Relaxed point defects in Sc3KIn2Se6 (Cmcm)

Each is one defect in a periodic cell, named by the atoms that it adds and removes. Nearby atoms may have rearranged, and its site needn't be the most stable one. Unless it was free, the lattice is the bulk crystal's, which may come from another functional.

Sc in place of one Se atom (In12K6Sc19Se35, charge -2, atomic moments summing to 0.7 μB), relaxed in r2SCAN+rVV10:
72
Lattice="-11.7335 0 0 -5.8668 10.1641 0 0 0 -15.2043" pbc="T T T"
Sc -9.772 10.153 -15.196
Se -9.817 5.678 -13.781
Se -5.738 5.758 -13.826
Se -11.812 2.156 -13.658
Se -3.824 2.229 -13.705
Se -13.666 5.657 -13.713
Se -11.754 9.04 -13.723
Se -7.844 9.035 -13.662
Se -15.637 9.114 -13.648
Sc -7.71 4.066 -13.548
In -9.004 1.678 -12.874
In -4.77 4.277 -11.457
In -9.755 7.767 -11.484
K -5.851 0.964 -11.357
K -11.713 4.441 -11.405
In -13.756 7.766 -11.402
K -5.857 7.89 -11.355
In -1.96 1.171 -11.191
In -8.063 3.921 -10.831
Se -11.722 2.212 -9.071
Se -13.713 5.615 -9.071
Se -15.618 9.016 -9.073
Se -7.857 9.016 -9.073
Se -3.927 2.229 -9.034
Se -9.761 5.639 -9.036
Se -5.881 5.635 -8.972
Se -11.724 8.958 -9.047
Se -7.765 2.188 -8.885
Sc -1.958 3.358 -7.59
Sc -11.766 6.725 -7.571
Sc -15.628 6.774 -7.57
Sc -9.796 10.131 -7.551
Sc -5.856 10.123 -7.589
Sc -9.793 3.341 -7.53
Sc -5.813 3.389 -7.465
Sc -7.836 6.766 -7.521
Sc -13.686 10.055 -7.535
Se -1.971 1.09 -6.077
Se -9.761 1.072 -6.024
Se -5.879 1.121 -6.003
Se -11.738 4.496 -6.033
Se -7.856 4.482 -6.03
Se -3.854 4.504 -5.989
Se -9.78 7.849 -6.004
Se -13.692 7.865 -6.036
Se -5.87 7.902 -6.036
In -9.793 5.618 -3.865
K -11.778 2.222 -3.806
In -3.903 2.229 -3.836
In -13.684 5.715 -3.847
In -15.692 8.984 -3.787
K -11.736 9.037 -3.789
In -7.835 9.062 -3.773
In -7.86 2.269 -3.736
K -5.95 5.602 -3.743
Se -3.724 4.615 -1.655
Se -9.793 1.073 -1.58
Se -11.824 4.577 -1.631
Se -9.755 7.919 -1.584
Se -5.855 7.931 -1.553
Se -13.668 7.963 -1.567
Se -5.863 1.141 -1.514
Se -1.974 1.102 -1.527
Se -7.798 4.399 -1.221
Sc -5.482 3.41 -0.174
Sc -10.03 3.356 -0.146
Sc -13.703 10.149 -0.056
Sc -13.636 3.402 -0.022
Sc -15.535 6.843 -0.037
Sc -11.732 6.772 -0.032
Sc -7.854 6.897 -0.047
Sc -5.899 10.137 -0.029

Sc in place of one K atom (In12K5Sc19Se36, charge +2), relaxed in r2SCAN+rVV10:
72
Lattice="-11.7335 0 0 -5.8668 10.1641 0 0 0 -15.2043" pbc="T T T"
Sc -9.747 3.366 -15.197
Sc -5.864 3.381 -15.199
Sc -7.777 6.808 -15.178
Sc -3.963 6.811 -15.195
Sc -5.869 10.119 -15.182
Se -7.827 2.261 -13.704
Se -3.906 2.254 -13.715
Se -5.868 5.626 -13.68
Se -15.627 9.043 -13.678
Se -11.73 9.024 -13.714
Se -7.84 9.042 -13.684
Se -11.737 2.344 -13.49
Se -13.603 5.58 -13.47
Se -9.885 5.569 -13.464
Sc -11.752 4.477 -11.983
K -5.862 1.123 -11.43
K -5.863 7.901 -11.412
In -9.664 1.086 -11.312
In -2.058 1.092 -11.291
In -3.985 4.428 -11.295
In -7.722 4.454 -11.313
In -13.642 8.013 -11.321
In -9.79 8.003 -11.314
Se -11.73 2.357 -9.359
Se -13.64 5.633 -9.32
Se -9.83 5.627 -9.318
Se -7.812 2.263 -9.109
Se -3.921 2.257 -9.099
Se -5.859 5.62 -9.125
Se -11.726 9.046 -9.102
Se -15.612 9.052 -9.13
Se -7.854 9.057 -9.134
Sc -11.731 0.02 -7.686
Sc -13.678 3.407 -7.678
Sc -9.788 3.407 -7.677
Sc -15.623 6.763 -7.663
Sc -11.733 6.764 -7.671
Sc -7.84 6.762 -7.672
Sc -7.816 0.008 -7.586
Sc -3.917 0.008 -7.574
Sc -5.868 3.394 -7.563
Se -1.924 1.147 -6.151
Se -11.732 4.532 -6.172
Se -5.865 7.937 -6.166
Se -9.798 1.14 -6.148
Se -7.875 4.538 -6.142
Se -3.851 4.531 -6.131
Se -13.701 7.865 -6.134
Se -9.757 7.854 -6.129
Se -5.866 1.152 -6.029
In -15.666 9.038 -4.016
In -7.823 9.055 -3.999
K -11.734 2.299 -3.803
In -3.894 2.253 -3.777
In -13.672 5.636 -3.793
In -9.809 5.616 -3.782
K -5.872 5.649 -3.827
K -11.736 8.97 -3.784
In -7.867 2.27 -3.746
Se -5.867 1.153 -1.561
Se -9.8 1.129 -1.469
Se -1.923 1.132 -1.465
Se -7.859 4.543 -1.465
Se -3.871 4.546 -1.479
Se -9.749 7.847 -1.467
Se -13.715 7.852 -1.462
Se -5.87 7.924 -1.492
Se -11.73 4.525 -1.439
Sc -3.912 0.002 -0.007
Sc -1.995 3.365 -0.006
Sc -11.735 6.806 0
Sc -13.69 10.16 -0.001

Sc in place of one K atom (In12K5Sc19Se36, charge +1, atomic moments summing to 0.7 μB), loosely relaxed in r2SCAN+rVV10:
72
Lattice="-11.7335 0 0 -5.8668 10.1641 0 0 0 -15.2043" pbc="T T T"
Sc -9.766 3.381 -15.164
Sc -1.962 3.389 -15.16
Sc -15.644 6.779 -15.166
Sc -11.74 6.769 -15.166
Sc -7.79 6.785 -15.156
Sc -5.857 10.13 -15.155
Se -7.806 2.248 -13.743
Se -3.919 2.246 -13.724
Se -5.851 5.61 -13.681
Se -15.605 9.032 -13.683
Se -11.728 9.038 -13.73
Se -7.845 9.04 -13.671
Se -11.744 2.327 -13.494
Se -13.589 5.583 -13.491
Se -9.846 5.609 -13.491
Sc -11.499 4.39 -11.512
K -5.882 1.131 -11.412
In -2.062 1.105 -11.378
In -9.694 1.27 -11.411
In -7.88 4.382 -11.409
In -3.955 4.444 -11.395
K -5.85 7.896 -11.411
In -13.639 7.979 -11.401
In -9.81 8.014 -11.397
Se -11.758 2.362 -9.357
Se -13.653 5.636 -9.283
Se -9.873 5.633 -9.348
Se -7.861 9.057 -9.153
Se -7.82 2.264 -9.079
Se -3.932 2.261 -9.09
Se -5.868 5.617 -9.14
Se -15.614 9.052 -9.138
Se -11.736 9.051 -9.088
Sc -9.796 3.405 -7.68
Sc -1.974 3.413 -7.661
Sc -11.753 6.778 -7.659
Sc -7.816 6.779 -7.69
Sc -3.914 6.774 -7.672
Sc -5.87 10.15 -7.692
Sc -7.829 0.004 -7.588
Sc -3.917 0.01 -7.578
Sc -5.873 3.403 -7.572
Se -9.82 1.144 -6.156
Se -1.917 1.139 -6.161
Se -11.737 4.532 -6.174
Se -7.892 4.554 -6.156
Se -5.883 7.933 -6.167
Se -3.869 4.54 -6.116
Se -9.75 7.847 -6.145
Se -13.72 7.866 -6.121
Se -5.873 1.156 -6.028
In -15.692 9.042 -3.97
In -7.816 9.06 -3.851
In -3.877 2.247 -3.775
K -11.74 2.306 -3.811
In -13.673 5.632 -3.781
In -9.809 5.617 -3.816
K -5.883 5.663 -3.819
K -11.716 8.956 -3.808
In -7.874 2.274 -3.744
Se -5.859 1.149 -1.59
Se -9.803 1.133 -1.473
Se -1.909 1.127 -1.465
Se -7.862 4.54 -1.472
Se -3.857 4.534 -1.503
Se -13.699 7.847 -1.491
Se -9.74 7.846 -1.475
Se -5.864 7.917 -1.465
Se -11.722 4.519 -1.446
Sc -5.852 3.391 -0.027
Sc -13.693 10.144 -0.032
Sc -9.765 10.159 -0.028

Sc in place of one In atom (In11K6Sc19Se36, charge +1, atomic moments summing to 0.7 μB), loosely relaxed in r2SCAN+rVV10:
72
Lattice="-11.7335 0 0 -5.8668 10.1641 0 0 0 -15.2043" pbc="T T T"
Sc -7.824 0.001 -15.154
Sc -15.617 6.79 -15.157
Sc -11.733 6.764 -15.157
Sc -9.769 3.385 -15.134
Sc -5.88 3.381 -15.116
Sc -7.831 6.765 -15.112
Se -11.761 2.225 -13.711
Se -3.874 2.239 -13.709
Se -13.706 5.64 -13.68
Se -15.634 9.044 -13.681
Se -11.729 9.014 -13.688
Se -7.839 9.068 -13.698
Se -7.862 2.323 -13.497
Se -9.718 5.599 -13.501
Se -5.928 5.571 -13.445
In -9.858 1.084 -11.412
K -5.776 1.066 -11.402
In -1.945 1.13 -11.399
K -11.838 4.442 -11.407
In -3.817 4.425 -11.417
Sc -7.719 4.61 -11.359
In -13.65 7.905 -11.397
In -9.731 7.887 -11.415
K -5.865 8.033 -11.403
Se -5.92 5.573 -9.357
Se -7.856 2.343 -9.312
Se -9.706 5.602 -9.311
Se -11.753 2.228 -9.101
Se -3.869 2.244 -9.097
Se -13.705 5.648 -9.133
Se -11.725 9.015 -9.117
Se -15.627 9.05 -9.129
Se -7.841 9.075 -9.11
Sc -9.769 3.386 -7.677
Sc -5.873 3.378 -7.682
Sc -15.617 6.788 -7.65
Sc -11.736 6.765 -7.651
Sc -7.826 6.772 -7.694
Sc -13.689 10.162 -7.651
Sc 0 0.002 -7.586
Sc -1.952 3.382 -7.581
Sc -9.78 10.158 -7.583
Se -7.827 4.512 -6.195
Se -3.934 4.529 -6.151
Se -5.864 7.865 -6.165
Se -9.73 1.13 -6.12
Se -5.907 1.166 -6.129
Se -11.701 4.551 -6.122
Se -9.755 7.838 -6.139
Se -13.701 7.89 -6.135
Se -1.975 1.11 -6.037
K -11.691 2.291 -3.803
In -7.832 2.306 -3.8
In -3.955 2.297 -3.808
In -9.757 5.61 -3.817
K -5.917 5.624 -3.805
In -13.71 5.658 -3.78
In -15.662 9.012 -3.796
K -11.723 9.033 -3.801
In -7.803 8.998 -3.797
Se -1.975 1.111 -1.571
Se -9.73 1.133 -1.486
Se -5.904 1.165 -1.469
Se -11.7 4.549 -1.481
Se -3.945 4.53 -1.452
Se -9.757 7.842 -1.467
Se -13.7 7.891 -1.471
Se -7.825 4.513 -1.408
Se -5.869 7.864 -1.443
Sc -1.961 3.379 -0.025
Sc -9.778 10.156 -0.021
Sc -5.869 10.162 -0.019

In in place of one Se atom (In13K6Sc18Se35, charge +1), loosely relaxed in r2SCAN+rVV10:
72
Lattice="-11.7335 0 0 -5.8668 10.1641 0 0 0 -15.2043" pbc="T T T"
Sc -15.648 6.786 -15.195
Sc -11.725 6.787 -15.2
Se -11.586 2.329 -13.855
Se -9.721 5.54 -13.75
Se -3.934 2.305 -13.738
Se -5.859 5.596 -13.729
Se -13.695 5.65 -13.7
Se -7.807 9.045 -13.698
Se -15.592 9.084 -13.743
Se -11.757 9.073 -13.683
In -8.656 2.356 -13.039
In -3.854 4.426 -11.478
In -9.767 7.893 -11.526
In -1.77 0.937 -11.354
K -5.812 1.155 -11.358
K -11.73 4.471 -11.415
K -5.826 7.781 -11.419
In -10.462 0.824 -11.291
In -13.659 7.926 -11.308
In -7.814 4.386 -10.954
Se -3.876 2.292 -9.063
Se -9.698 5.617 -9.137
Se -5.872 5.594 -9.107
Se -13.688 5.661 -9.117
Se -11.708 9.017 -9.128
Se -15.596 9.053 -9.087
Se -7.802 9.054 -9.125
Se -11.692 2.31 -9.009
Se -7.812 2.266 -9.023
Sc -11.722 0.017 -7.574
Sc -3.881 0.015 -7.612
Sc -13.683 3.403 -7.568
Sc -5.839 3.363 -7.552
Sc -15.621 6.782 -7.612
Sc -11.714 6.782 -7.632
Sc -7.787 6.795 -7.595
Sc -13.649 10.158 -7.583
Sc -9.741 3.392 -7.522
Se -5.829 1.12 -6.064
Se -1.964 1.118 -6.069
Se -3.875 4.526 -6.065
Se -11.713 4.58 -6.057
Se -13.673 7.89 -6.108
Se -9.742 7.896 -6.117
Se -5.844 7.934 -6.092
Se -9.724 1.102 -6.045
Se -7.811 4.541 -6.048
In -13.718 5.715 -3.952
In -9.747 5.719 -3.956
In -7.761 2.27 -3.855
In -15.656 9.028 -3.863
In -3.923 2.246 -3.814
K -11.742 2.265 -3.834
K -5.832 5.701 -3.821
K -11.699 9.026 -3.791
In -7.823 9.041 -3.755
Se -9.72 1.114 -1.592
Se -7.779 4.537 -1.586
Se -3.879 4.526 -1.564
Se -11.833 4.629 -1.649
Se -1.958 1.136 -1.525
Se -5.872 1.159 -1.49
Se -13.676 7.891 -1.533
Se -9.754 7.912 -1.486
Se -5.845 7.933 -1.527
Sc -9.882 3.514 -0.388
Sc -5.804 3.454 -0.107
Sc -13.689 10.08 -0.116
Sc -11.71 0.005 -0.044
Sc -3.893 0.014 -0.001
Sc -1.979 3.42 -0.043
Sc -7.799 6.769 -0.009

In in place of one Se atom (In13K6Sc18Se35, charge +3), loosely relaxed in r2SCAN+rVV10:
72
Lattice="-11.7335 0 0 -5.8668 10.1641 0 0 0 -15.2043" pbc="T T T"
Sc -1.975 3.361 -15.189
Sc -3.925 6.775 -15.189
Sc -5.869 10.159 -15.179
Se -11.678 2.264 -13.716
Se -3.977 2.27 -13.712
Se -5.91 5.544 -13.716
Se -13.717 5.641 -13.697
Se -9.749 5.573 -13.71
Se -15.607 9.044 -13.698
Se -11.782 9.022 -13.708
Se -7.854 9.027 -13.678
In -7.933 3.449 -13.192
In -3.865 4.468 -11.476
K -5.883 1.085 -11.39
In -1.957 1.135 -11.407
K -11.741 4.519 -11.418
In -13.664 7.884 -11.404
In -9.782 7.907 -11.43
K -5.847 7.868 -11.439
In -9.738 1.133 -11.164
In -7.782 4.511 -10.587
Se -11.681 2.223 -9.155
Se -15.61 9.066 -9.15
Se -3.904 2.264 -9.117
Se -9.728 5.624 -9.117
Se -5.869 5.611 -9.119
Se -13.698 5.661 -9.125
Se -11.729 9.001 -9.109
Se -7.832 9.027 -9.143
Se -7.809 2.248 -9.043
Sc -1.95 3.371 -7.641
Sc -15.608 6.789 -7.612
Sc -11.756 6.788 -7.601
Sc -13.659 10.121 -7.566
Sc -9.758 10.157 -7.612
Sc -5.87 10.153 -7.613
Sc -9.783 3.352 -7.522
Sc -5.811 3.353 -7.524
Sc -7.813 6.814 -7.549
Se -9.748 1.085 -6.081
Se -5.846 1.125 -6.066
Se -1.957 1.119 -6.115
Se -11.729 4.527 -6.102
Se -7.822 4.504 -6.084
Se -3.86 4.517 -6.091
Se -13.704 7.879 -6.085
Se -9.763 7.879 -6.088
Se -5.837 7.916 -6.105
In -13.687 5.64 -3.959
In -9.759 5.648 -3.954
In -3.888 2.209 -3.881
K -11.736 2.224 -3.819
In -7.817 2.254 -3.801
K -5.877 5.656 -3.809
In -15.708 9.044 -3.849
K -11.727 9.032 -3.791
In -7.836 9.045 -3.712
Se -3.828 4.536 -1.587
Se -11.841 4.573 -1.607
Se -13.723 7.842 -1.558
Se -9.733 1.11 -1.487
Se -5.921 1.134 -1.473
Se -1.971 1.108 -1.498
Se -7.845 4.475 -1.495
Se -9.781 7.884 -1.514
Se -5.869 7.918 -1.502
Sc -9.992 3.45 -0.266
Sc -5.707 3.446 -0.218
Sc -13.709 9.987 -0.115
Sc -11.758 6.766 -0.021
Sc -7.835 6.793 -0.039
Sc -9.78 10.147 -0.008

In in place of one Se atom (In13K6Sc18Se35, charge -1), loosely relaxed in r2SCAN+rVV10:
72
Lattice="-11.7335 0 0 -5.8668 10.1641 0 0 0 -15.2043" pbc="T T T"
Sc -3.954 0.023 -15.196
Se -11.685 2.315 -13.838
Se -9.804 5.548 -13.83
Se -5.859 5.677 -13.768
Se -15.676 9.006 -13.77
Se -3.985 2.298 -13.722
Se -13.712 5.652 -13.698
Se -7.849 9.045 -13.706
Se -11.803 9.07 -13.706
In -8.097 2.415 -13.115
In -10.105 0.867 -11.596
In -7.744 4.908 -11.577
In -1.519 1.003 -11.353
In -3.859 4.389 -11.387
K -11.666 4.466 -11.393
In -9.438 7.578 -11.371
K -5.761 7.839 -11.394
In -13.554 7.929 -11.353
K -5.671 1.022 -11.291
Se -7.821 2.274 -9.052
Se -5.855 5.607 -9.067
Se -13.689 5.652 -9.099
Se -11.719 8.99 -9.055
Se -7.822 9.043 -9.108
Se -15.605 9.052 -9.071
Se -11.716 2.28 -9.006
Se -3.866 2.283 -9.041
Se -9.785 5.623 -9.009
Sc -11.717 0.005 -7.579
Sc -7.798 0.027 -7.6
Sc -3.903 0.005 -7.584
Sc -13.676 3.398 -7.552
Sc -5.87 3.366 -7.576
Sc -15.634 6.778 -7.598
Sc -11.735 6.766 -7.559
Sc -7.811 6.76 -7.586
Sc -9.741 3.368 -7.548
Se -1.973 1.107 -6.061
Se -3.887 4.507 -6.052
Se -13.702 7.907 -6.071
Se -9.745 7.902 -6.063
Se -5.865 7.926 -6.074
Se -9.753 1.099 -6.03
Se -5.846 1.133 -6.049
Se -11.738 4.547 -6.01
Se -7.83 4.517 -6.03
In -13.75 5.714 -3.916
In -9.791 5.693 -3.893
In -15.672 9.011 -3.862
K -11.78 2.249 -3.81
In -3.955 2.243 -3.799
In -7.805 2.262 -3.821
K -5.854 5.67 -3.817
K -11.738 9.043 -3.786
In -7.846 9.051 -3.812
Se -9.783 1.1 -1.595
Se -7.841 4.538 -1.59
Se -3.925 4.507 -1.556
Se -11.839 4.594 -1.621
Se -5.89 7.933 -1.56
Se -2.01 1.134 -1.513
Se -5.907 1.164 -1.51
Se -13.713 7.927 -1.532
Se -9.793 7.926 -1.508
Sc -9.895 3.446 -0.296
Sc -7.884 0.006 -0.031
Sc -5.905 3.433 -0.037
Sc -2.024 3.409 -0.032
Sc -11.787 6.818 -0.026
Sc -7.837 6.792 -0.036
Sc -3.916 6.778 -0.046
Sc -5.894 10.157 -0.036

In in place of one Se atom (In13K6Sc18Se35, charge -3), loosely relaxed in r2SCAN+rVV10:
72
Lattice="-11.7335 0 0 -5.8668 10.1641 0 0 0 -15.2043" pbc="T T T"
Sc -7.861 0.1 -15.107
Sc -5.963 3.367 -15.113
Se -11.846 2.3 -13.84
Se -3.882 2.285 -13.781
Se -9.871 5.708 -13.85
Se -5.866 5.706 -13.782
Se -15.705 9.001 -13.783
Se -11.741 8.986 -13.776
Se -13.734 5.673 -13.746
Se -7.851 9.048 -13.728
In -7.909 2.306 -13.178
In -9.962 0.982 -11.729
In -7.783 4.747 -11.731
In -3.959 4.336 -11.458
In -13.555 8.06 -11.452
K -5.459 0.895 -11.36
In -1.413 1.009 -11.388
K -11.668 4.477 -11.422
In -9.393 7.49 -11.401
K -5.774 7.847 -11.382
Se -7.819 2.266 -9.065
Se -5.866 5.615 -9.058
Se -13.698 5.657 -9.092
Se -15.623 9.048 -9.055
Se -7.828 9.042 -9.079
Se -11.733 2.287 -8.997
Se -3.875 2.282 -9.024
Se -9.799 5.632 -8.997
Se -11.731 8.993 -9.032
Sc -11.721 0.005 -7.572
Sc -7.813 0.026 -7.596
Sc -3.913 0.004 -7.566
Sc -9.742 3.366 -7.556
Sc -5.882 3.371 -7.578
Sc -15.641 6.777 -7.589
Sc -7.817 6.759 -7.575
Sc -13.688 3.414 -7.542
Sc -11.754 6.765 -7.543
Se -13.716 7.911 -6.052
Se -5.87 7.924 -6.063
Se -9.76 1.108 -6.029
Se -5.863 1.142 -6.043
Se -1.976 1.114 -6.045
Se -11.739 4.542 -6.006
Se -7.838 4.51 -6.033
Se -3.905 4.514 -6.038
Se -9.752 7.897 -6.043
K -11.745 2.249 -3.797
In -3.981 2.262 -3.772
In -13.755 5.696 -3.751
In -9.793 5.655 -3.784
K -5.905 5.665 -3.809
In -15.678 9.029 -3.81
K -11.752 9.065 -3.802
In -7.838 9.057 -3.829
In -7.834 2.276 -3.695
Se -2.013 1.12 -1.58
Se -3.981 4.507 -1.574
Se -11.792 4.562 -1.616
Se -9.775 7.935 -1.584
Se -5.9 7.944 -1.583
Se -13.738 7.979 -1.561
Se -9.784 1.131 -1.534
Se -5.91 1.165 -1.509
Se -7.864 4.527 -1.527
Sc -0.044 0.016 -0.057
Sc -2.021 3.432 -0.105
Sc -11.807 6.813 -0.101
Sc -7.86 6.804 -0.058
Sc -3.922 6.788 -0.091
Sc -3.947 0.024 -0.022
Sc -9.816 3.411 -0.015

In in place of one Se atom (In13K6Sc18Se35, charge +2, atomic moments summing to 0.5 μB), loosely relaxed in r2SCAN+rVV10:
72
Lattice="-11.7335 0 0 -5.8668 10.1641 0 0 0 -15.2043" pbc="T T T"
Sc -11.744 6.774 -15.2
Sc -9.78 10.162 -15.203
Se -11.728 2.281 -13.761
Se -3.961 2.278 -13.698
Se -9.705 5.533 -13.703
Se -13.711 5.649 -13.695
Se -5.86 5.642 -13.719
Se -11.769 9.032 -13.683
Se -7.847 9.04 -13.68
Se -15.608 9.074 -13.711
In -8.008 3.151 -13.162
In -9.918 1.136 -11.531
In -3.896 4.473 -11.531
K -5.855 1.082 -11.358
K -11.733 4.514 -11.415
In -9.765 7.894 -11.433
K -5.83 7.896 -11.42
In -1.866 1.111 -11.342
In -13.683 7.899 -11.34
In -7.76 4.446 -10.66
Se -11.693 2.247 -9.111
Se -3.895 2.259 -9.104
Se -9.702 5.611 -9.134
Se -5.879 5.606 -9.112
Se -13.694 5.659 -9.118
Se -15.603 9.042 -9.112
Se -11.723 8.991 -9.105
Se -7.83 9.027 -9.128
Se -7.819 2.232 -9.043
Sc -1.947 3.371 -7.625
Sc -15.607 6.79 -7.608
Sc -11.743 6.772 -7.603
Sc -13.671 10.121 -7.575
Sc -17.587 10.158 -7.615
Sc -9.756 10.158 -7.604
Sc -9.774 3.349 -7.534
Sc -5.83 3.339 -7.536
Sc -7.81 6.798 -7.549
Se -9.747 1.087 -6.069
Se -5.846 1.113 -6.066
Se -1.958 1.113 -6.098
Se -11.722 4.53 -6.091
Se -7.823 4.499 -6.072
Se -3.874 4.508 -6.086
Se -13.688 7.874 -6.084
Se -9.76 7.878 -6.091
Se -5.841 7.917 -6.095
In -13.703 5.652 -3.953
In -3.911 2.23 -3.873
In -9.762 5.666 -3.92
In -15.682 9.041 -3.855
K -11.734 2.237 -3.815
In -7.799 2.258 -3.784
K -5.874 5.66 -3.814
K -11.715 9.043 -3.781
In -7.836 9.044 -3.739
Se -3.865 4.543 -1.574
Se -11.839 4.592 -1.606
Se -9.728 1.12 -1.491
Se -1.983 1.119 -1.513
Se -5.915 1.159 -1.455
Se -7.849 4.499 -1.527
Se -13.686 7.869 -1.545
Se -9.775 7.892 -1.494
Se -5.865 7.935 -1.528
Sc -9.981 3.465 -0.266
Sc -5.764 3.466 -0.122
Sc -13.696 10.014 -0.095
Sc -2.005 3.384 -0.004
Sc -7.81 6.788 -0.027
Sc -3.92 6.782 -0.001
Sc -5.882 10.162 -0.001

In in place of one Se atom (In13K6Sc18Se35, charge -2, atomic moments summing to 0.6 μB), relaxed in r2SCAN+rVV10:
72
Lattice="-11.7335 0 0 -5.8668 10.1641 0 0 0 -15.2043" pbc="T T T"
Sc -7.865 0.041 -15.18
Sc -5.922 3.397 -15.18
Se -11.799 2.296 -13.822
Se -3.926 2.29 -13.752
Se -9.849 5.674 -13.824
Se -5.861 5.688 -13.772
Se -15.685 9.003 -13.773
Se -13.725 5.665 -13.718
Se -11.769 9.024 -13.748
Se -7.857 9.051 -13.717
In -7.971 2.339 -13.187
In -10.027 0.938 -11.679
In -7.778 4.822 -11.681
In -1.479 1.011 -11.368
In -3.893 4.369 -11.417
K -11.665 4.471 -11.412
In -9.427 7.546 -11.382
K -5.779 7.847 -11.391
In -13.549 7.97 -11.409
K -5.553 0.947 -11.335
Se -7.817 2.268 -9.069
Se -5.863 5.609 -9.075
Se -13.693 5.654 -9.101
Se -7.827 9.043 -9.091
Se -15.614 9.053 -9.076
Se -11.726 2.284 -9.008
Se -3.872 2.281 -9.035
Se -9.796 5.63 -9.008
Se -11.726 8.991 -9.043
Sc -11.719 0.005 -7.58
Sc -7.808 0.026 -7.601
Sc -3.909 0.003 -7.572
Sc -9.739 3.367 -7.56
Sc -5.877 3.37 -7.583
Sc -15.641 6.779 -7.6
Sc -7.816 6.757 -7.584
Sc -13.685 3.404 -7.548
Sc -11.744 6.767 -7.549
Se -1.973 1.111 -6.051
Se -13.715 7.907 -6.061
Se -5.869 7.924 -6.071
Se -9.758 1.106 -6.035
Se -5.859 1.141 -6.048
Se -11.738 4.542 -6.014
Se -7.835 4.513 -6.037
Se -3.898 4.513 -6.048
Se -9.748 7.896 -6.049
K -11.755 2.253 -3.795
In -3.966 2.255 -3.795
In -13.742 5.698 -3.82
In -9.801 5.663 -3.821
K -5.887 5.666 -3.811
In -15.68 9.029 -3.842
K -11.747 9.054 -3.8
In -7.841 9.057 -3.818
In -7.827 2.274 -3.734
Se -3.952 4.51 -1.566
Se -11.8 4.57 -1.595
Se -9.783 7.932 -1.554
Se -5.895 7.937 -1.568
Se -13.727 7.952 -1.552
Se -9.782 1.125 -1.545
Se -2.011 1.128 -1.547
Se -5.903 1.163 -1.521
Se -7.853 4.53 -1.538
Sc -9.835 3.421 -0.089
Sc -2.018 3.423 -0.064
Sc -11.795 6.811 -0.063
Sc -3.919 6.784 -0.068
Sc -3.952 0.026 -0.013
Sc -0.041 0.004 -0.042
Sc -7.853 6.806 -0.042

In in place of one Sc atom (In13K6Sc17Se36, charge -2), relaxed in r2SCAN+rVV10:
72
Lattice="-11.7335 0 0 -5.8668 10.1641 0 0 0 -15.2043" pbc="T T T"
In -7.777 0.024 -15.174
Sc -5.875 3.382 -15.201
Sc -1.966 3.39 -15.176
Se -11.751 2.252 -13.657
Se -3.908 2.252 -13.683
Se -5.87 5.635 -13.721
Se -13.702 5.679 -13.677
Se -9.778 5.654 -13.748
Se -15.758 8.992 -13.67
Se -7.842 9.023 -13.715
Se -7.854 2.394 -13.611
Se -11.62 8.952 -13.636
In -7.858 4.687 -11.574
In -9.654 7.797 -11.62
In -9.718 1.114 -11.525
In -13.65 7.983 -11.527
K -5.878 1.115 -11.411
K -11.703 4.549 -11.388
In -3.915 4.518 -11.366
K -5.909 7.876 -11.366
In -1.935 1.115 -11.334
Se -11.731 2.24 -9.138
Se -7.832 2.279 -9.117
Se -3.9 2.265 -9.133
Se -5.86 5.624 -9.098
Se -13.71 5.674 -9.137
Se -9.772 5.651 -9.072
Se -15.628 9.036 -9.107
Se -11.718 9.019 -9.114
Se -7.846 9.043 -9.095
Sc -7.81 0.002 -7.609
Sc -3.923 0.003 -7.597
Sc -13.688 3.399 -7.623
Sc -9.771 3.381 -7.607
Sc -5.871 3.382 -7.595
Sc -15.641 6.778 -7.588
Sc -11.74 6.782 -7.608
Sc -7.821 6.763 -7.599
Sc -17.593 10.162 -7.613
Se -9.763 1.118 -6.098
Se -1.966 1.128 -6.125
Se -5.852 1.152 -6.077
Se -11.738 4.533 -6.11
Se -7.837 4.501 -6.072
Se -3.891 4.504 -6.117
Se -13.7 7.896 -6.085
Se -9.755 7.89 -6.069
Se -5.872 7.926 -6.072
In -9.806 5.619 -3.869
In -7.818 9.072 -3.858
K -11.763 2.274 -3.843
K -5.842 5.627 -3.823
K -11.74 9.046 -3.809
In -7.826 2.215 -3.664
In -15.621 9.062 -3.7
In -3.83 2.301 -3.649
In -13.697 5.582 -3.637
Se -5.725 1.23 -1.623
Se -13.698 7.8 -1.588
Se -9.745 7.894 -1.56
Se -5.865 7.926 -1.561
Se -1.96 1.149 -1.505
Se -9.864 1.175 -1.518
Se -11.758 4.517 -1.517
Se -7.836 4.496 -1.539
Se -3.912 4.528 -1.478
Sc -0.011 0.01 -0.004
Sc -9.802 3.386 -0.007
Sc -15.639 6.809 -0.009
Sc -11.728 6.765 -0.029
Sc -7.817 6.774 -0.038
Sc -9.743 10.158 -0.019
